Relaxed surfaces of Hf3B3Sn2 (P-6m2)

Miller indices refer to the conventional cell with roughly a = 3.2 Å, c = 27.6 Å. A slab's termination, or an adsorbate's site, needn't be the most stable one. Unless it was free, the lattice is the bulk crystal's, which may come from another functional.

A (0001) slab (6 B, 6 Hf and 4 Sn atoms), relaxed in r2SCAN:
16
Lattice="3.214 0 0 -1.607 2.7834 0 0 0 39.4354" pbc="T T F"
Sn 0 1.856 7.323
Hf 0 0 9.912
B 1.607 0.928 11.563
B 0 1.856 11.57
Hf 0 0 13.224
Sn 0 1.856 15.648
Hf 0 0 18.064
B 1.607 0.928 19.718
B 0 1.856 19.718
Hf 0 0 21.371
Sn 0 1.856 23.788
Hf 0 0 26.211
B 1.607 0.928 27.872
B 0 1.856 27.865
Hf 0 0 29.524
Sn 0 1.856 32.112

A (0001) slab with H added as an adsorbate (24 B, 1 H, 24 Hf and 16 Sn atoms), relaxed in r2SCAN with the first 36 atoms held:
65
Lattice="6.4281 0 0 -3.214 5.5669 0 0 0 39.4354" pbc="T T F"
Sn 0 1.856 6.073
Sn 3.214 1.856 6.073
Sn -1.607 4.639 6.073
Sn 1.607 4.639 6.073
Hf 0 0 8.662
Hf 3.214 0 8.662
Hf -1.607 2.783 8.662
Hf 1.607 2.783 8.662
B 1.607 0.928 10.313
B 4.821 0.928 10.313
B 0 1.856 10.32
B 3.214 1.856 10.32
B 0 3.711 10.313
B 3.214 3.711 10.313
B -1.607 4.639 10.32
B 1.607 4.639 10.32
Hf 0 0 11.974
Hf 3.214 0 11.974
Hf -1.607 2.783 11.974
Hf 1.607 2.783 11.974
Sn 0 1.856 14.398
Sn 3.214 1.856 14.398
Sn -1.607 4.639 14.398
Sn 1.607 4.639 14.398
Hf 0 0 16.814
Hf 3.214 0 16.814
Hf -1.607 2.783 16.814
Hf 1.607 2.783 16.814
B 1.607 0.928 18.468
B 4.821 0.928 18.468
B 0 1.856 18.468
B 3.214 1.856 18.468
B 0 3.711 18.468
B 3.214 3.711 18.468
B -1.607 4.639 18.468
B 1.607 4.639 18.468
Hf 0 0 20.118
Hf 3.214 0 20.118
Hf -1.607 2.784 20.118
Hf 1.607 2.784 20.118
Sn 0 1.856 22.539
Sn 3.214 1.856 22.541
Sn -1.607 4.639 22.541
Sn 1.607 4.639 22.541
Hf 0 0.004 24.973
Hf 3.214 0 24.968
Hf -1.604 2.782 24.973
Hf 1.604 2.782 24.973
B 1.606 0.928 26.638
B 4.822 0.928 26.638
B 0 1.856 26.635
B 3.214 1.856 26.622
B 0 3.71 26.638
B 3.214 3.711 26.624
B -1.607 4.639 26.622
B 1.607 4.639 26.622
Hf 3.214 0 28.269
Hf 1.626 2.795 28.291
Hf 4.802 2.795 28.291
Hf 3.214 5.545 28.291
Sn 0 1.856 30.675
Sn 3.214 1.859 30.842
Sn -1.61 4.637 30.842
Sn 1.61 4.637 30.842
H 0 1.856 32.375

A (0001) slab with H added as an adsorbate (24 B, 1 H, 24 Hf and 16 Sn atoms), relaxed in r2SCAN with the first 36 atoms held:
65
Lattice="6.4281 0 0 -3.214 5.5669 0 0 0 39.4354" pbc="T T F"
Sn 0 1.856 6.073
Sn 3.214 1.856 6.073
Sn -1.607 4.639 6.073
Sn 1.607 4.639 6.073
Hf 0 0 8.662
Hf 3.214 0 8.662
Hf -1.607 2.783 8.662
Hf 1.607 2.783 8.662
B 1.607 0.928 10.313
B 4.821 0.928 10.313
B 0 1.856 10.32
B 3.214 1.856 10.32
B 0 3.711 10.313
B 3.214 3.711 10.313
B -1.607 4.639 10.32
B 1.607 4.639 10.32
Hf 0 0 11.974
Hf 3.214 0 11.974
Hf -1.607 2.783 11.974
Hf 1.607 2.783 11.974
Sn 0 1.856 14.398
Sn 3.214 1.856 14.398
Sn -1.607 4.639 14.398
Sn 1.607 4.639 14.398
Hf 0 0 16.814
Hf 3.214 0 16.814
Hf -1.607 2.783 16.814
Hf 1.607 2.783 16.814
B 1.607 0.928 18.468
B 4.821 0.928 18.468
B 0 1.856 18.468
B 3.214 1.856 18.468
B 0 3.711 18.468
B 3.214 3.711 18.468
B -1.607 4.639 18.468
B 1.607 4.639 18.468
Hf 0 0 20.119
Hf 3.214 0 20.119
Hf -1.607 2.783 20.119
Hf 1.607 2.783 20.119
Sn 0.001 1.856 22.543
Sn 3.216 1.857 22.543
Sn -1.607 4.64 22.543
Sn 1.608 4.64 22.542
Hf 6.427 0 24.978
Hf -1.606 2.784 24.979
Hf 1.607 2.785 24.976
Hf 0.001 5.566 24.976
B 1.606 0.927 26.642
B 4.821 0.927 26.638
B 0.003 1.854 26.633
B 3.214 1.856 26.633
B 0.002 3.712 26.642
B 3.213 3.711 26.638
B -1.606 4.642 26.633
B 1.606 4.639 26.636
Hf 3.211 0.006 28.297
Hf -1.604 2.785 28.279
Hf 1.611 2.778 28.297
Hf 3.209 5.564 28.301
Sn 3.302 1.906 30.839
Sn 1.629 4.652 30.815
Sn 0.015 1.873 30.859
Sn -1.585 4.644 30.859
H 1.192 0.688 31.928

A (0001) slab with H added as an adsorbate (24 B, 1 H, 24 Hf and 16 Sn atoms), relaxed in r2SCAN with the first 36 atoms held:
65
Lattice="6.4281 0 0 -3.214 5.5669 0 0 0 39.4354" pbc="T T F"
Sn 0 1.856 6.073
Sn 3.214 1.856 6.073
Sn -1.607 4.639 6.073
Sn 1.607 4.639 6.073
Hf 0 0 8.662
Hf 3.214 0 8.662
Hf -1.607 2.783 8.662
Hf 1.607 2.783 8.662
B 1.607 0.928 10.313
B 4.821 0.928 10.313
B 0 1.856 10.32
B 3.214 1.856 10.32
B 0 3.711 10.313
B 3.214 3.711 10.313
B -1.607 4.639 10.32
B 1.607 4.639 10.32
Hf 0 0 11.974
Hf 3.214 0 11.974
Hf -1.607 2.783 11.974
Hf 1.607 2.783 11.974
Sn 0 1.856 14.398
Sn 3.214 1.856 14.398
Sn -1.607 4.639 14.398
Sn 1.607 4.639 14.398
Hf 0 0 16.814
Hf 3.214 0 16.814
Hf -1.607 2.783 16.814
Hf 1.607 2.783 16.814
B 1.607 0.928 18.468
B 4.821 0.928 18.468
B 0 1.856 18.468
B 3.214 1.856 18.468
B 0 3.711 18.468
B 3.214 3.711 18.468
B -1.607 4.639 18.468
B 1.607 4.639 18.468
Hf 0.001 0 20.119
Hf 3.213 0 20.119
Hf -1.607 2.783 20.12
Hf 1.607 2.783 20.119
Sn -0.001 1.856 22.543
Sn 3.215 1.856 22.543
Sn -1.607 4.638 22.543
Sn 1.607 4.639 22.538
Hf -1.607 2.783 24.978
Hf 1.607 2.789 24.97
Hf 0.005 5.564 24.97
Hf 3.209 5.564 24.97
B 1.607 0.928 26.582
B 4.821 0.925 26.641
B 0.003 1.854 26.632
B 3.211 1.854 26.632
B 0.002 3.712 26.641
B 3.212 3.712 26.641
B -1.607 4.642 26.632
B 1.607 4.639 26.628
Hf 0.014 0.008 28.295
Hf 3.2 0.008 28.295
Hf -1.607 2.783 28.287
Hf 1.607 2.768 28.295
H 1.607 0.928 29.179
Sn 1.607 4.639 30.808
Sn -0.06 1.89 30.951
Sn 3.274 1.89 30.951
Sn -1.607 4.57 30.951
